Relaxed surfaces of Mn5Ge (Cmmm)

Miller indices refer to the conventional cell with roughly a = 3.8 Å, b = 10.0 Å, c = 3.7 Å. A slab's termination, or an adsorbate's site, needn't be the most stable one. Unless it was free, the lattice is the bulk crystal's, which may come from another functional.

A (010) slab (2 Ge and 10 Mn atoms, net moment 3.8 μB), relaxed in RPBE with the first 4 atoms held:
12
Lattice="3.7666 0 0 0 3.7721 0 0 0 23.2163" pbc="T T F"
Mn 0 0 10.739
Ge 1.883 1.886 10.667
Mn 1.883 0 12.51
Mn 0 1.886 12.478
Mn 0 0 7.217
Mn 1.883 1.886 7.251
Mn 1.883 0 8.872
Mn 0 1.886 8.867
Mn 0 0 14.206
Mn 1.883 1.886 14.196
Ge 1.883 0 16.004
Mn 0 1.886 16.175

A (010) slab with C added as an adsorbate (1 C, 4 Ge and 20 Mn atoms, net moment 9.7 μB), relaxed in RPBE with the first 16 atoms held:
25
Lattice="3.7666 3.7721 0 -3.7666 3.7721 0 0 0 23.2163" pbc="T T F"
Mn 0 1.886 5.792
Mn 0 5.658 5.792
Ge -1.883 3.772 5.963
Ge 1.883 3.772 5.963
Mn 0 0 7.76
Mn -1.883 1.886 7.77
Mn 1.883 1.886 7.77
Mn 0 3.772 7.76
Mn 0 1.886 9.489
Mn -1.883 3.772 9.456
Mn 1.883 3.772 9.456
Mn 0 5.658 9.489
Mn 0 0 11.228
Mn 0 3.772 11.228
Ge -1.883 1.886 11.299
Ge 1.883 1.886 11.299
Mn 1.883 3.772 13.043
Mn 0 1.886 13.123
Mn -1.883 3.772 13.065
Mn 0 5.658 13.123
Mn 1.883 1.896 14.765
Mn 0.012 3.772 14.796
Mn 3.755 3.772 14.796
Mn 1.883 5.648 14.765
C -1.883 3.772 15.151

A (010) slab (4 Ge and 20 Mn atoms, net moment 7.7 μB), relaxed in RPBE with the first 16 atoms held:
24
Lattice="3.7666 3.7721 0 -3.7666 3.7721 0 0 0 23.2163" pbc="T T F"
Mn 0 1.886 5.792
Mn 0 5.658 5.792
Ge -1.883 3.772 5.963
Ge 1.883 3.772 5.963
Mn 0 0 7.76
Mn -1.883 1.886 7.77
Mn 1.883 1.886 7.77
Mn 0 3.772 7.76
Mn 0 1.886 9.489
Mn -1.883 3.772 9.456
Mn 1.883 3.772 9.456
Mn 0 5.658 9.489
Mn 0 0 11.228
Mn 0 3.772 11.228
Ge -1.883 1.886 11.299
Ge 1.883 1.886 11.299
Mn 0 1.886 13.101
Mn -1.883 3.772 13.097
Mn 1.883 3.772 13.095
Mn 0 5.658 13.101
Mn 1.883 1.887 14.731
Mn 1.883 5.657 14.731
Mn 0 0 14.761
Mn 0 3.772 14.761

A (010) slab (2 Ge and 10 Mn atoms, net moment 3.9 μB), relaxed in RPBE with the first 6 atoms held:
12
Lattice="3.7666 0 0 0 3.7721 0 0 0 23.2163" pbc="T T F"
Mn 0 0 5.967
Mn 1.883 1.886 6.001
Mn 1.883 0 7.622
Mn 0 1.886 7.617
Ge 1.883 1.886 9.417
Mn 0 0 9.489
Mn 1.883 0 11.25
Mn 0 1.886 11.275
Mn 0 0 12.973
Mn 1.883 1.886 12.963
Ge 1.883 0 14.773
Mn 0 1.886 14.949

A (010) slab with H added as an adsorbate (8 Ge, 1 H and 40 Mn atoms, net moment 17.2 μB), relaxed in RPBE with the first 24 atoms held:
49
Lattice="0 7.5442 0 -7.5331 -3.7721 0 0 0 23.2163" pbc="T T F"
Mn -3.767 -1.886 5.792
Mn -3.767 1.886 5.792
Mn 0 1.886 5.792
Mn 0 5.658 5.792
Ge -5.65 0 5.963
Ge -1.883 0 5.963
Ge -5.65 3.772 5.963
Ge -1.883 3.772 5.963
Mn -5.65 -1.886 7.77
Mn -3.767 0 7.76
Mn 0 0 7.76
Mn -5.65 1.886 7.77
Mn -1.883 1.886 7.77
Mn -3.767 3.772 7.76
Mn 0 3.772 7.76
Mn -1.883 5.658 7.77
Mn -3.767 -1.886 9.489
Mn -5.65 0 9.456
Mn -1.883 0 9.456
Mn -3.767 1.886 9.489
Mn 0 1.886 9.489
Mn -5.65 3.772 9.456
Mn -1.883 3.772 9.456
Mn 0 5.658 9.489
Mn -3.742 0.014 11.247
Mn -3.747 3.76 11.243
Mn -0.019 3.783 11.247
Mn -0.018 7.534 11.242
Ge -5.649 -1.885 11.285
Ge -5.652 1.888 11.304
Ge -1.894 1.887 11.326
Ge -1.864 5.657 11.323
Mn -5.646 -0.001 13.03
Mn -0.023 1.888 13.039
Mn -5.653 3.78 13.04
Mn -3.734 5.656 13.027
Mn -1.868 -0.006 13.17
Mn -7.517 1.895 13.16
Mn -3.781 1.89 13.154
Mn -1.884 3.776 13.179
Mn -5.646 -1.876 14.573
Mn -3.903 -0.192 14.737
Mn -5.641 1.87 14.659
Mn -2.006 1.872 14.711
Mn -1.776 5.665 14.735
Mn -7.382 -3.591 14.77
Mn -7.404 -0.161 14.769
Mn -3.889 3.954 14.765
H -6.523 -2.499 15.901

A (010) slab with H added as an adsorbate (8 Ge, 1 H and 40 Mn atoms, net moment 16.3 μB), relaxed in RPBE with the first 24 atoms held:
49
Lattice="0 7.5442 0 -7.5331 -3.7721 0 0 0 23.2163" pbc="T T F"
Mn -3.767 -1.886 5.792
Mn -3.767 1.886 5.792
Mn 0 1.886 5.792
Mn 0 5.658 5.792
Ge -5.65 0 5.963
Ge -1.883 0 5.963
Ge -5.65 3.772 5.963
Ge -1.883 3.772 5.963
Mn -5.65 -1.886 7.77
Mn -3.767 0 7.76
Mn 0 0 7.76
Mn -5.65 1.886 7.77
Mn -1.883 1.886 7.77
Mn -3.767 3.772 7.76
Mn 0 3.772 7.76
Mn -1.883 5.658 7.77
Mn -3.767 -1.886 9.489
Mn -5.65 0 9.456
Mn -1.883 0 9.456
Mn -3.767 1.886 9.489
Mn 0 1.886 9.489
Mn -5.65 3.772 9.456
Mn -1.883 3.772 9.456
Mn 0 5.658 9.489
Mn -3.767 0.013 11.226
Mn -3.767 3.76 11.226
Ge -5.671 -1.886 11.312
Mn 0 0 11.261
Ge -5.662 1.886 11.328
Ge -1.871 1.886 11.328
Mn 0 3.772 11.261
Ge -1.862 5.658 11.312
Mn -3.767 -1.886 13.035
Mn -5.641 -0.006 13.12
Mn -1.892 -0.006 13.12
Mn -3.767 1.886 13.108
Mn -5.641 3.778 13.12
Mn -1.892 3.778 13.12
Mn -7.52 1.886 13.16
Mn -0.013 1.886 13.16
Mn -5.545 1.886 14.747
Mn -1.988 1.886 14.747
Mn -5.595 -1.886 14.762
Mn -3.767 -0.106 14.828
Mn 0 0 14.757
Mn 0 3.772 14.757
Mn -3.767 3.878 14.828
Mn -1.938 5.658 14.762
H -3.767 -1.886 15.623

A (010) slab with S added as an adsorbate (8 Ge, 40 Mn and 1 S atoms, net moment 16.5 μB), relaxed in RPBE with the first 24 atoms held:
49
Lattice="0 7.5442 0 -7.5331 -3.7721 0 0 0 23.2163" pbc="T T F"
Mn -3.767 -1.886 5.792
Mn -3.767 1.886 5.792
Mn 0 1.886 5.792
Mn 0 5.658 5.792
Ge -5.65 0 5.963
Ge -1.883 0 5.963
Ge -5.65 3.772 5.963
Ge -1.883 3.772 5.963
Mn -5.65 -1.886 7.77
Mn -3.767 0 7.76
Mn 0 0 7.76
Mn -5.65 1.886 7.77
Mn -1.883 1.886 7.77
Mn -3.767 3.772 7.76
Mn 0 3.772 7.76
Mn -1.883 5.658 7.77
Mn -3.767 -1.886 9.489
Mn -5.65 0 9.456
Mn -1.883 0 9.456
Mn -3.767 1.886 9.489
Mn 0 1.886 9.489
Mn -5.65 3.772 9.456
Mn -1.883 3.772 9.456
Mn 0 5.658 9.489
Mn -3.791 0 11.227
Mn -7.509 3.772 11.227
Ge -5.65 -1.886 11.335
Mn -7.514 0 11.251
Ge -5.65 1.886 11.335
Ge -1.883 1.91 11.295
Mn -3.786 3.772 11.251
Ge -1.883 5.634 11.295
Mn -1.883 0 12.956
Mn -3.76 -1.876 13.119
Mn -3.76 1.876 13.119
Mn -0.007 1.876 13.119
Mn -1.883 3.772 13.09
Mn -0.007 5.668 13.119
Mn -5.654 0 13.151
Mn -5.646 3.772 13.151
Mn -3.678 0 14.708
Mn -0.088 0 14.708
Mn -1.883 1.789 14.729
Mn -3.656 3.772 14.729
Mn -0.111 3.772 14.729
Mn -1.883 5.756 14.729
Mn -5.65 -1.886 14.751
Mn -5.65 1.886 14.751
S -1.883 0 16.245

A (010) slab (8 Ge and 40 Mn atoms, net moment 15.3 μB), relaxed in RPBE with the first 24 atoms held:
48
Lattice="0 7.5442 0 -7.5331 -3.7721 0 0 0 23.2163" pbc="T T F"
Mn -3.767 -1.886 5.792
Mn -3.767 1.886 5.792
Mn 0 1.886 5.792
Mn 0 5.658 5.792
Ge -5.65 0 5.963
Ge -1.883 0 5.963
Ge -5.65 3.772 5.963
Ge -1.883 3.772 5.963
Mn -5.65 -1.886 7.77
Mn -3.767 0 7.76
Mn 0 0 7.76
Mn -5.65 1.886 7.77
Mn -1.883 1.886 7.77
Mn -3.767 3.772 7.76
Mn 0 3.772 7.76
Mn -1.883 5.658 7.77
Mn -3.767 -1.886 9.489
Mn -5.65 0 9.456
Mn -1.883 0 9.456
Mn -3.767 1.886 9.489
Mn 0 1.886 9.489
Mn -5.65 3.772 9.456
Mn -1.883 3.772 9.456
Mn 0 5.658 9.489
Mn -7.531 0 11.246
Mn -3.769 0 11.246
Mn -7.53 3.772 11.246
Mn -3.769 3.772 11.246
Ge -5.65 -1.886 11.322
Ge -5.65 1.886 11.322
Ge -1.883 1.887 11.318
Ge -1.883 5.657 11.318
Mn -5.652 0 13.12
Mn -1.883 0 13.113
Mn -3.76 1.886 13.122
Mn -0.006 1.886 13.122
Mn -5.647 3.772 13.12
Mn -1.883 3.772 13.112
Mn -3.76 5.658 13.122
Mn -0.006 5.658 13.122
Mn -5.65 -1.886 14.75
Mn -3.761 0 14.748
Mn -0.005 0 14.748
Mn -5.65 1.886 14.75
Mn -1.883 1.892 14.777
Mn -3.757 3.772 14.754
Mn -0.009 3.772 14.754
Mn -1.883 5.652 14.777

A (010) slab with S added as an adsorbate (8 Ge, 40 Mn and 1 S atoms, net moment 22.6 μB), relaxed in RPBE with the first 24 atoms held:
49
Lattice="0 7.5442 0 -7.5331 -3.7721 0 0 0 23.2163" pbc="T T F"
Mn -3.767 -1.886 5.792
Mn -3.767 1.886 5.792
Mn 0 1.886 5.792
Mn 0 5.658 5.792
Ge -5.65 0 5.963
Ge -1.883 0 5.963
Ge -5.65 3.772 5.963
Ge -1.883 3.772 5.963
Mn -5.65 -1.886 7.77
Mn -3.767 0 7.76
Mn 0 0 7.76
Mn -5.65 1.886 7.77
Mn -1.883 1.886 7.77
Mn -3.767 3.772 7.76
Mn 0 3.772 7.76
Mn -1.883 5.658 7.77
Mn -3.767 -1.886 9.489
Mn -5.65 0 9.456
Mn -1.883 0 9.456
Mn -3.767 1.886 9.489
Mn 0 1.886 9.489
Mn -5.65 3.772 9.456
Mn -1.883 3.772 9.456
Mn 0 5.658 9.489
Mn -0.018 3.804 11.227
Mn -0.018 7.512 11.228
Ge -5.632 -1.886 11.278
Mn -3.75 0.015 11.251
Ge -5.647 1.886 11.349
Ge -1.895 1.886 11.329
Mn -3.749 3.757 11.251
Ge -1.899 5.658 11.351
Mn -7.514 -1.886 12.996
Mn -3.776 -1.886 13.137
Mn -5.661 -0.035 13.095
Mn -5.661 3.806 13.094
Mn -1.876 0.005 13.159
Mn -3.778 1.886 13.164
Mn -1.874 3.767 13.159
Mn -0.008 5.658 13.153
Mn -7.475 -3.595 14.726
Mn -7.473 -0.176 14.726
Mn -3.817 -0.038 14.711
Mn -3.817 3.81 14.708
Mn -5.739 1.886 14.756
Mn -1.842 1.887 14.805
Mn -1.8 5.658 14.79
Mn -5.558 -1.887 15.085
S -7.512 -1.885 16.367

A (010) slab with S added as an adsorbate (8 Ge, 40 Mn and 1 S atoms, net moment 25.1 μB), relaxed in RPBE with the first 24 atoms held:
49
Lattice="0 7.5442 0 -7.5331 -3.7721 0 0 0 23.2163" pbc="T T F"
Mn -3.767 -1.886 5.792
Mn -3.767 1.886 5.792
Mn 0 1.886 5.792
Mn 0 5.658 5.792
Ge -5.65 0 5.963
Ge -1.883 0 5.963
Ge -5.65 3.772 5.963
Ge -1.883 3.772 5.963
Mn -5.65 -1.886 7.77
Mn -3.767 0 7.76
Mn 0 0 7.76
Mn -5.65 1.886 7.77
Mn -1.883 1.886 7.77
Mn -3.767 3.772 7.76
Mn 0 3.772 7.76
Mn -1.883 5.658 7.77
Mn -3.767 -1.886 9.489
Mn -5.65 0 9.456
Mn -1.883 0 9.456
Mn -3.767 1.886 9.489
Mn 0 1.886 9.489
Mn -5.65 3.772 9.456
Mn -1.883 3.772 9.456
Mn 0 5.658 9.489
Mn -3.762 0.016 11.223
Mn -0.004 7.528 11.223
Ge -5.65 -1.886 11.295
Ge -5.65 1.886 11.344
Ge -1.881 1.905 11.323
Mn -3.762 3.756 11.251
Mn -0.005 3.788 11.251
Ge -1.886 5.639 11.323
Mn -1.883 0 13.041
Mn -7.522 -1.905 13.104
Mn -3.778 -1.868 13.104
Mn -5.627 -0.029 13.107
Mn -5.673 3.801 13.107
Mn -7.528 1.899 13.168
Mn -3.772 1.873 13.168
Mn -1.883 3.772 13.159
Mn -7.487 -0.113 14.721
Mn -3.813 3.885 14.721
Mn -7.529 -3.643 14.843
Mn -3.771 -0.13 14.843
Mn -1.953 1.814 14.776
Mn -5.65 1.886 14.775
Mn -1.814 5.73 14.776
Mn -5.65 -1.886 15.11
S -1.884 0 16.282

A (010) slab (8 Ge and 40 Mn atoms, net moment 21.7 μB), relaxed in RPBE with the first 24 atoms held:
48
Lattice="0 7.5442 0 -7.5331 -3.7721 0 0 0 23.2163" pbc="T T F"
Mn -3.767 -1.886 5.792
Mn -3.767 1.886 5.792
Mn 0 1.886 5.792
Mn 0 5.658 5.792
Ge -5.65 0 5.963
Ge -1.883 0 5.963
Ge -5.65 3.772 5.963
Ge -1.883 3.772 5.963
Mn -5.65 -1.886 7.77
Mn -3.767 0 7.76
Mn 0 0 7.76
Mn -5.65 1.886 7.77
Mn -1.883 1.886 7.77
Mn -3.767 3.772 7.76
Mn 0 3.772 7.76
Mn -1.883 5.658 7.77
Mn -3.767 -1.886 9.489
Mn -5.65 0 9.456
Mn -1.883 0 9.456
Mn -3.767 1.886 9.489
Mn 0 1.886 9.489
Mn -5.65 3.772 9.456
Mn -1.883 3.772 9.456
Mn 0 5.658 9.489
Mn -3.741 0.021 11.24
Mn -3.74 3.751 11.24
Mn -0.026 3.793 11.24
Mn -0.026 7.523 11.24
Ge -5.65 -1.886 11.276
Ge -5.65 1.886 11.331
Ge -1.883 1.886 11.349
Ge -1.883 5.659 11.349
Mn -7.523 -1.886 13.088
Mn -3.777 -1.886 13.088
Mn -5.65 -0.035 13.075
Mn -5.65 3.807 13.074
Mn -1.883 0 13.19
Mn -7.517 1.887 13.17
Mn -3.783 1.885 13.17
Mn -1.883 3.772 13.188
Mn -7.424 -3.638 14.726
Mn -7.424 -0.135 14.724
Mn -3.876 -0.135 14.726
Mn -5.65 1.886 14.749
Mn -3.877 3.907 14.724
Mn -1.97 1.886 14.775
Mn -1.797 5.657 14.775
Mn -5.65 -1.886 15.081

A (010) slab with N added as an adsorbate (4 Ge, 20 Mn and 1 N atoms, net moment 10 μB), relaxed in RPBE with the first 16 atoms held:
25
Lattice="3.7666 3.7721 0 -3.7666 3.7721 0 0 0 23.2163" pbc="T T F"
Mn 0 1.886 5.792
Mn 0 5.658 5.792
Ge -1.883 3.772 5.963
Ge 1.883 3.772 5.963
Mn 0 0 7.76
Mn -1.883 1.886 7.77
Mn 1.883 1.886 7.77
Mn 0 3.772 7.76
Mn 0 1.886 9.489
Mn -1.883 3.772 9.456
Mn 1.883 3.772 9.456
Mn 0 5.658 9.489
Mn 0 0 11.228
Mn 0 3.772 11.228
Ge -1.883 1.886 11.299
Ge 1.883 1.886 11.299
Mn 0 1.886 13.111
Mn -1.883 3.772 13.061
Mn 1.883 3.772 13.088
Mn 0 5.658 13.111
Mn -1.883 1.903 14.781
Mn -3.749 3.772 14.82
Mn -0.018 3.772 14.82
Mn -1.883 5.641 14.781
N 1.883 3.772 15.117

A (010) slab with C added as an adsorbate (1 C, 8 Ge and 40 Mn atoms, net moment 16.4 μB), relaxed in RPBE with the first 24 atoms held:
49
Lattice="0 7.5442 0 -7.5331 -3.7721 0 0 0 23.2163" pbc="T T F"
Mn -3.767 -1.886 5.792
Mn -3.767 1.886 5.792
Mn 0 1.886 5.792
Mn 0 5.658 5.792
Ge -5.65 0 5.963
Ge -1.883 0 5.963
Ge -5.65 3.772 5.963
Ge -1.883 3.772 5.963
Mn -5.65 -1.886 7.77
Mn -3.767 0 7.76
Mn 0 0 7.76
Mn -5.65 1.886 7.77
Mn -1.883 1.886 7.77
Mn -3.767 3.772 7.76
Mn 0 3.772 7.76
Mn -1.883 5.658 7.77
Mn -3.767 -1.886 9.489
Mn -5.65 0 9.456
Mn -1.883 0 9.456
Mn -3.767 1.886 9.489
Mn 0 1.886 9.489
Mn -5.65 3.772 9.456
Mn -1.883 3.772 9.456
Mn 0 5.658 9.489
Mn -7.52 0 11.244
Mn -3.748 0 11.247
Mn -0.019 0 11.247
Mn -3.78 3.772 11.244
Ge -5.65 -1.886 11.322
Ge -5.65 1.886 11.322
Ge -1.883 1.885 11.312
Ge -1.883 5.659 11.312
Mn -3.751 -1.872 13.126
Mn -5.637 0 13.098
Mn -1.883 0 13.112
Mn -3.751 1.872 13.126
Mn -0.015 1.872 13.126
Mn -5.663 3.772 13.098
Mn -1.883 3.772 13.073
Mn -0.015 5.672 13.126
Mn -5.65 -1.886 14.679
Mn -5.65 1.886 14.679
Mn -3.735 3.772 14.737
Mn -0.032 3.772 14.737
Mn -3.762 0 14.805
Mn -0.004 0 14.805
Mn -1.883 1.883 14.792
Mn -1.883 5.661 14.792
C -1.883 0 15.218

A (010) slab with O added as an adsorbate (8 Ge, 40 Mn and 1 O atoms, net moment 17.6 μB), relaxed in RPBE with the first 24 atoms held:
49
Lattice="0 7.5442 0 -7.5331 -3.7721 0 0 0 23.2163" pbc="T T F"
Mn -3.767 -1.886 5.792
Mn -3.767 1.886 5.792
Mn 0 1.886 5.792
Mn 0 5.658 5.792
Ge -5.65 0 5.963
Ge -1.883 0 5.963
Ge -5.65 3.772 5.963
Ge -1.883 3.772 5.963
Mn -5.65 -1.886 7.77
Mn -3.767 0 7.76
Mn 0 0 7.76
Mn -5.65 1.886 7.77
Mn -1.883 1.886 7.77
Mn -3.767 3.772 7.76
Mn 0 3.772 7.76
Mn -1.883 5.658 7.77
Mn -3.767 -1.886 9.489
Mn -5.65 0 9.456
Mn -1.883 0 9.456
Mn -3.767 1.886 9.489
Mn 0 1.886 9.489
Mn -5.65 3.772 9.456
Mn -1.883 3.772 9.456
Mn 0 5.658 9.489
Mn -3.767 0.028 11.215
Mn -3.767 3.744 11.215
Ge -5.684 -1.886 11.305
Mn 0 0 11.265
Ge -5.667 1.886 11.334
Ge -1.866 1.886 11.334
Mn 0 3.772 11.265
Ge -1.849 5.658 11.305
Mn -3.767 -1.886 12.938
Mn -5.642 -0.003 13.136
Mn -1.891 -0.003 13.136
Mn -3.767 1.886 13.107
Mn -5.642 3.775 13.136
Mn -1.891 3.775 13.136
Mn -7.516 1.886 13.175
Mn -0.017 1.886 13.175
Mn -5.546 -1.886 14.753
Mn -3.767 -0.112 14.826
Mn 0 0 14.796
Mn -5.527 1.886 14.774
Mn -2.006 1.886 14.774
Mn 0 3.772 14.796
Mn -3.767 3.884 14.826
Mn -1.987 5.658 14.753
O -3.767 -1.886 15.773

A (010) slab (8 Ge and 40 Mn atoms, net moment 15.4 μB), relaxed in RPBE with the first 24 atoms held:
48
Lattice="0 7.5442 0 -7.5331 -3.7721 0 0 0 23.2163" pbc="T T F"
Mn -3.767 -1.886 5.792
Mn -3.767 1.886 5.792
Mn 0 1.886 5.792
Mn 0 5.658 5.792
Ge -5.65 0 5.963
Ge -1.883 0 5.963
Ge -5.65 3.772 5.963
Ge -1.883 3.772 5.963
Mn -5.65 -1.886 7.77
Mn -3.767 0 7.76
Mn 0 0 7.76
Mn -5.65 1.886 7.77
Mn -1.883 1.886 7.77
Mn -3.767 3.772 7.76
Mn 0 3.772 7.76
Mn -1.883 5.658 7.77
Mn -3.767 -1.886 9.489
Mn -5.65 0 9.456
Mn -1.883 0 9.456
Mn -3.767 1.886 9.489
Mn 0 1.886 9.489
Mn -5.65 3.772 9.456
Mn -1.883 3.772 9.456
Mn 0 5.658 9.489
Mn -3.767 -0.004 11.245
Mn 0 0 11.248
Mn -3.767 3.776 11.245
Mn 0 3.772 11.248
Ge -5.655 -1.886 11.323
Ge -5.649 1.886 11.321
Ge -1.884 1.886 11.321
Ge -1.878 5.658 11.323
Mn -3.767 -1.886 13.12
Mn -5.649 -0.001 13.121
Mn -1.884 -0.001 13.121
Mn -7.531 1.886 13.131
Mn -3.767 1.886 13.122
Mn -0.002 1.886 13.131
Mn -5.649 3.773 13.121
Mn -1.884 3.773 13.121
Mn -5.643 -1.886 14.743
Mn -5.642 1.886 14.747
Mn -1.891 1.886 14.747
Mn -1.89 5.658 14.743
Mn -3.767 0.003 14.792
Mn 0 0 14.775
Mn -3.767 3.769 14.792
Mn 0 3.772 14.775
